Relaxed structures: P212121 BaGeO3(001) on F-43m CdSe(110)

4 cells of BaGeO3(001) on 4 of CdSe(110), with [110] along [1-1-2]; the film is strained by +3.5% and −2.5% in the plane and +0.0% along its normal. The learned potential PET-MAD placed the film on the substrate, for up to three pairs of terminations. DFT then relaxed up to 6 Å on each side of the interface, with the rest of the substrate held and the rest of the film rigid, and the same atoms of each slab alone.

The interface (24 Ba, 44 Cd, 24 Ge, 72 O and 44 Se atoms), relaxed in r2SCAN+rVV10:
208
Lattice="4.3211 6.1109 0 -12.9632 6.1109 0 0 0 56" pbc="T T F"
Se -2.155 1.693 7.359
Se -10.797 7.804 7.359
Se -6.476 7.804 7.359
Se -2.155 7.804 7.359
Cd 0.005 0.479 8.091
Cd -8.637 6.59 8.091
Cd -4.316 6.59 8.091
Cd 0.005 6.59 8.091
Cd -6.477 3.071 9.584
Cd -2.156 3.071 9.584
Cd 2.165 3.071 9.584
Cd -6.477 9.182 9.584
Se -8.639 4.598 9.754
Se -4.318 4.598 9.754
Se 0.003 4.598 9.754
Se -8.639 10.708 9.754
Se -2.156 1.574 11.821
Se -10.798 7.685 11.821
Se -6.477 7.685 11.821
Se -2.156 7.685 11.821
Cd 0.005 0.041 11.91
Cd -8.637 6.152 11.91
Cd -4.316 6.152 11.91
Cd 0.005 6.152 11.91
Cd -6.482 3.055 14.016
Cd -2.16 3.055 14.016
Cd 2.16 3.055 14.016
Se -8.642 4.583 14.016
Se -4.321 4.583 14.016
Se 0 4.583 14.016
Cd -6.482 9.166 14.016
Se -8.642 10.694 14.016
Cd 0 0 16.176
Se -2.16 1.528 16.176
Cd -8.642 6.111 16.176
Cd -4.321 6.111 16.176
Cd 0 6.111 16.176
Se -10.803 7.639 16.176
Se -6.482 7.639 16.176
Se -2.16 7.639 16.176
Cd -6.482 3.055 18.337
Cd -2.16 3.055 18.337
Cd 2.16 3.055 18.337
Se -8.642 4.583 18.337
Se -4.321 4.583 18.337
Se 0 4.583 18.337
Cd -6.482 9.166 18.337
Se -8.642 10.694 18.337
Cd 0 0 20.497
Se -2.16 1.528 20.497
Cd -8.642 6.111 20.497
Cd -4.321 6.111 20.497
Cd 0 6.111 20.497
Se -10.803 7.639 20.497
Se -6.482 7.639 20.497
Se -2.16 7.639 20.497
Cd -6.482 3.055 22.658
Cd -2.16 3.055 22.658
Cd 2.16 3.055 22.658
Se -8.642 4.583 22.658
Se -4.321 4.583 22.658
Se 0 4.583 22.658
Cd -6.482 9.166 22.658
Se -8.642 10.694 22.658
Cd -4.31 6.187 24.729
Cd -0.022 6.161 24.733
Se -10.817 7.548 24.749
Cd -8.594 6.114 24.84
Se -2.158 7.715 24.837
Se -2.173 1.54 24.857
Cd 4.27 6.053 24.876
Se -6.463 7.717 24.859
Se 0.039 4.382 26.723
Cd -6.506 3.264 26.937
Se -4.242 4.614 26.869
Cd -10.755 8.944 26.979
Cd -6.413 9.325 26.997
Cd -2.151 2.973 27.136
Se -8.716 10.642 27.059
Se -8.608 4.817 27.155
Cd 0.078 6.422 28.221
Cd -4.163 6.679 28.403
Se -1.957 7.788 29.012
Cd 4.032 6.08 29.201
Cd -8.579 6.625 29.228
Se -11 7.579 29.17
Se -6.269 7.908 29.2
Se -2.33 1.614 29.36
O -9.027 11.467 31.298
O -8.201 6.532 31.416
O -1.357 4.205 31.596
O -2.51 8.644 31.887
Ba 0.621 2.508 31.97
Ba -5.942 5.13 32.022
Ba -0.543 6.886 31.995
Ba -6.889 9.913 31.982
O -4.132 3.256 32.558
O 1.254 4.926 32.604
Ge 2.84 5.587 32.618
Ge -2.619 4.057 32.725
O -10.872 6.336 32.716
Ge -9.263 6.941 32.711
O -5.383 7.713 32.654
Ge -3.86 8.49 32.895
O -9.393 8.74 32.921
O -1.691 1.234 32.962
O -3.107 5.768 33.126
O -8.699 4.108 33.197
O 3.525 5.083 34.206
O -8.537 6.593 34.326
O -2.036 3.573 34.382
Ge -1.451 1.89 34.637
O -3.32 8.081 34.586
Ge -9.032 9.461 34.555
Ge -8.117 4.865 34.707
O -6.391 4.934 34.724
O -7.318 9.582 34.681
O 0.248 2.098 34.824
Ge -2.683 6.397 34.756
O -0.966 6.586 34.828
Ba -4.668 3.102 35.48
Ba 0.781 4.71 35.487
Ba -11.2 6.174 35.482
Ba -5.865 7.595 35.477
O -2.427 1.189 35.87
O -9.999 8.939 35.872
O -3.622 5.696 36.016
O -9.057 4.409 36.063
O -0.377 4.172 37.839
O -6.859 7.227 37.839
O -1.457 8.755 37.839
O -7.939 11.81 37.839
Ba -1.433 1.334 38.345
Ba -7.915 4.39 38.345
Ba -2.513 5.918 38.345
Ba -8.995 8.973 38.345
O -3.12 3.402 38.99
O 2.281 4.93 38.99
O -9.602 6.457 38.99
O -4.201 7.985 38.99
Ge -4.658 2.636 39.142
Ge 0.743 4.163 39.142
Ge -11.14 5.691 39.142
Ge -5.738 7.219 39.142
O 1.063 2.406 39.464
O -5.419 5.462 39.464
O -0.017 6.99 39.464
O -6.499 10.045 39.464
O -5.311 3.054 40.772
O 0.09 4.582 40.772
O -11.793 6.109 40.772
O -6.391 7.637 40.772
Ge 0.672 1.716 41.088
Ge -5.81 4.771 41.088
Ge -0.408 6.299 41.088
Ge -6.89 9.354 41.088
O -1.034 1.533 41.232
O -7.516 4.588 41.232
O -2.114 6.116 41.232
O -8.596 9.171 41.232
Ba -2.671 3.476 41.89
Ba 2.731 5.003 41.89
Ba -9.152 6.531 41.89
Ba -3.751 8.059 41.89
O 1.628 2.34 42.374
O -4.853 5.395 42.374
O 0.548 6.923 42.374
O -5.933 9.978 42.374
O -1.602 3.88 44.243
O 3.8 5.407 44.243
O -8.083 6.935 44.243
O -2.682 8.463 44.243
Ba 0.535 2.227 44.764
Ba -5.947 5.283 44.764
Ba -0.546 6.811 44.764
Ba -7.027 9.866 44.764
O -4.272 3.235 45.483
O 1.13 4.763 45.483
O -10.753 6.291 45.483
O -5.352 7.818 45.483
Ge -2.703 3.97 45.558
Ge 2.699 5.498 45.558
Ge -9.184 7.026 45.558
Ge -3.783 8.553 45.558
O -1.92 1.148 45.819
O -8.402 4.203 45.819
O -3 5.731 45.819
O -9.482 8.786 45.819
O -2.044 3.538 47.175
O 3.357 5.066 47.175
O -8.526 6.593 47.175
O -3.124 8.121 47.175
Ge -1.607 1.787 47.503
Ge -8.088 4.843 47.503
Ge -2.687 6.37 47.503
Ge -9.169 9.426 47.503
O 0.098 1.94 47.669
O -6.384 4.995 47.669
O -0.982 6.523 47.669
O -7.464 9.579 47.669
Ba -4.689 3.117 48.225
Ba 0.712 4.645 48.225
Ba -11.171 6.173 48.225
Ba -5.769 7.701 48.225
O -3.801 5.758 48.634
O 1.601 7.285 48.634
O -10.283 8.813 48.634
O -4.881 10.341 48.634

The strained slab of P212121 BaGeO3(001) alone (24 Ba, 24 Ge and 72 O atoms), relaxed in r2SCAN+rVV10:
120
Lattice="4.3211 6.1109 0 -12.9632 6.1109 0 0 0 30.24" pbc="T T F"
O -1.421 3.984 6.583
O -7.903 7.04 6.585
O -2.5 8.569 6.584
O -8.984 11.621 6.583
Ba 0.542 2.218 7.029
Ba -5.94 5.273 7.029
Ba -0.538 6.801 7.029
Ba -7.021 9.855 7.028
O -4.217 3.235 7.583
O 1.184 4.763 7.584
O -10.7 6.289 7.581
O -5.297 7.817 7.581
Ge -2.667 3.974 7.74
Ge 2.734 5.501 7.74
Ge -9.15 7.028 7.74
Ge -3.748 8.556 7.74
O -1.997 1.143 8.073
O -8.48 4.198 8.074
O -3.077 5.726 8.074
O -9.562 8.78 8.074
O -2.098 3.548 9.419
O 3.303 5.075 9.42
O -8.582 6.602 9.42
O -3.18 8.131 9.419
Ge -1.579 1.836 9.682
O 0.145 1.98 9.741
Ge -8.062 4.891 9.682
O -6.339 5.035 9.741
Ge -2.66 6.419 9.682
O -0.936 6.564 9.742
Ge -9.142 9.473 9.682
O -7.418 9.617 9.74
Ba -4.705 3.118 10.482
Ba 0.695 4.645 10.481
Ba -11.189 6.172 10.481
Ba -5.786 7.7 10.481
O -2.52 1.23 10.985
O -9.002 4.284 10.986
O -3.6 5.813 10.985
O -10.082 8.869 10.986
O -0.369 4.188 12.848
O -6.85 7.243 12.848
O -1.449 8.771 12.848
O -7.931 11.827 12.848
Ba -1.425 1.351 13.354
Ba -7.906 4.406 13.354
Ba -2.505 5.934 13.354
Ba -8.986 8.989 13.354
O -3.112 3.418 13.999
O 2.289 4.946 13.999
O -9.594 6.474 13.999
O -4.192 8.001 13.999
Ge -4.65 2.652 14.151
Ge 0.752 4.18 14.151
Ge -11.132 5.707 14.151
Ge -5.73 7.235 14.151
O 1.071 2.423 14.473
O -5.41 5.478 14.473
O -0.009 7.006 14.473
O -6.491 10.061 14.473
O -5.303 3.07 15.781
O 0.099 4.598 15.781
O -11.784 6.125 15.781
O -6.383 7.653 15.781
Ge 0.68 1.732 16.098
Ge -5.801 4.787 16.098
Ge -0.4 6.315 16.098
Ge -6.882 9.371 16.098
O -1.026 1.549 16.242
O -7.507 4.604 16.242
O -2.106 6.132 16.242
O -8.588 9.188 16.242
Ba -2.662 3.492 16.9
Ba 2.739 5.019 16.9
Ba -9.144 6.547 16.9
Ba -3.743 8.075 16.9
O 1.637 2.356 17.383
O -4.845 5.411 17.383
O 0.556 6.939 17.383
O -5.925 9.994 17.383
O -1.593 3.896 19.253
O 3.808 5.423 19.253
O -8.075 6.951 19.253
O -2.674 8.479 19.253
Ba 0.543 2.244 19.774
Ba -5.939 5.299 19.774
Ba -0.537 6.827 19.774
Ba -7.019 9.882 19.774
O -4.263 3.251 20.492
O 1.138 4.779 20.492
O -10.745 6.307 20.492
O -5.344 7.834 20.492
Ge -2.694 3.986 20.567
Ge 2.707 5.514 20.567
Ge -9.176 7.042 20.567
Ge -3.775 8.57 20.567
O -1.912 1.164 20.829
O -8.393 4.219 20.829
O -2.992 5.747 20.829
O -9.474 8.803 20.829
O -2.036 3.554 22.184
O 3.366 5.082 22.184
O -8.517 6.61 22.184
O -3.116 8.137 22.184
Ge -1.599 1.803 22.513
Ge -8.08 4.859 22.513
Ge -2.679 6.386 22.513
Ge -9.16 9.442 22.513
O 0.106 1.956 22.678
O -6.375 5.012 22.678
O -0.974 6.539 22.678
O -7.455 9.595 22.678
Ba -4.681 3.133 23.234
Ba 0.72 4.661 23.234
Ba -11.163 6.189 23.234
Ba -5.761 7.717 23.234
O -3.793 5.774 23.643
O 1.609 7.301 23.643
O -10.274 8.829 23.643
O -4.873 10.357 23.643
